Relaxed structures: Zn0.1875Cd0.8125Te/Zn0.3125Cd0.6875Te on CdTe(001)

Each layer is strained to the substrate's lattice, and an alloy is one quasirandom cell.

A superlattice of the two layers (Cd35Te48Zn13), relaxed in r2SCAN:
96
Lattice="9.232 0 0 0 9.232 0 0 0 37.6086" pbc="T T T"
Cd 9.206 4.596 0.708
Cd 4.637 0.026 0.77
Zn 9.199 0.025 0.776
Cd 4.643 4.59 0.754
Te 2.188 0.028 2.251
Te 7.036 0.008 2.316
Te 2.288 4.602 2.327
Te 6.946 4.615 2.39
Cd 2.232 6.952 3.918
Cd 2.233 2.292 3.96
Cd 7 2.29 3.989
Cd 6.997 6.949 3.976
Te 4.609 2.305 5.496
Te 4.601 6.934 5.477
Te 0.009 2.313 5.715
Te 0.016 6.93 5.695
Zn 0.01 0 7.109
Zn 0.008 4.628 7.116
Cd 4.613 4.625 7.113
Cd 4.614 9.23 7.11
Te 2.204 0.002 8.607
Te 7.035 0.001 8.598
Te 2.196 4.619 8.63
Te 7.041 4.62 8.621
Cd 2.245 2.298 10.257
Cd 6.991 2.298 10.253
Cd 2.245 6.938 10.255
Cd 6.991 6.938 10.252
Te 4.617 2.315 11.804
Te 4.617 6.92 11.798
Te 0.003 2.213 11.978
Te 0.002 7.017 11.972
Cd 4.61 4.621 13.449
Cd 4.611 9.23 13.437
Cd 0.006 4.618 13.496
Zn 0.008 9.227 13.458
Te 7.034 9.225 14.942
Te 2.2 9.216 14.967
Te 2.322 4.631 15.116
Te 6.91 4.622 15.093
Cd 6.969 2.256 16.636
Cd 2.264 2.257 16.652
Cd 2.261 6.976 16.712
Cd 6.966 6.976 16.66
Te 4.624 2.177 18.213
Te 9.224 2.303 18.341
Te 4.638 7.056 18.263
Te 9.201 6.929 18.392
Cd 4.647 4.598 19.705
Zn 4.645 0.024 19.756
Zn 9.204 0.022 19.764
Zn 9.2 4.592 19.762
Te 2.313 0 21.103
Te 6.921 0.088 21.218
Te 2.216 4.617 21.169
Te 7.014 4.52 21.285
Cd 2.303 2.287 22.761
Zn 6.947 2.284 22.756
Cd 2.295 6.947 22.763
Cd 6.936 6.941 22.8
Te 4.724 2.308 24.253
Te 9.136 2.294 24.28
Te 0.02 6.92 24.423
Te 4.594 6.918 24.398
Cd 0.011 0.041 25.974
Cd 4.597 0.048 25.964
Cd 0.014 4.558 25.984
Cd 4.599 4.561 25.975
Te 6.924 0.001 27.562
Te 2.298 0.108 27.633
Te 6.92 4.611 27.586
Te 2.309 4.49 27.66
Zn 2.283 2.283 29.173
Cd 6.943 2.295 29.195
Cd 2.285 6.927 29.17
Cd 6.945 6.934 29.185
Te 4.507 2.215 30.657
Te 0.103 2.31 30.729
Te 4.621 7.012 30.78
Te 9.224 6.917 30.85
Zn 0.006 0.036 32.183
Zn 4.615 0.037 32.181
Zn 0.005 4.576 32.203
Cd 4.62 4.571 32.241
Te 2.309 0.01 33.565
Te 6.927 0.127 33.592
Te 7.051 4.499 33.732
Te 2.187 4.612 33.707
Zn 6.968 2.265 35.209
Cd 2.265 6.979 35.242
Cd 6.965 6.976 35.167
Cd 2.271 2.26 35.269
Te 4.737 2.303 36.691
Te 9.113 2.179 36.806
Te 4.635 6.929 36.774
Te 9.209 7.058 36.889
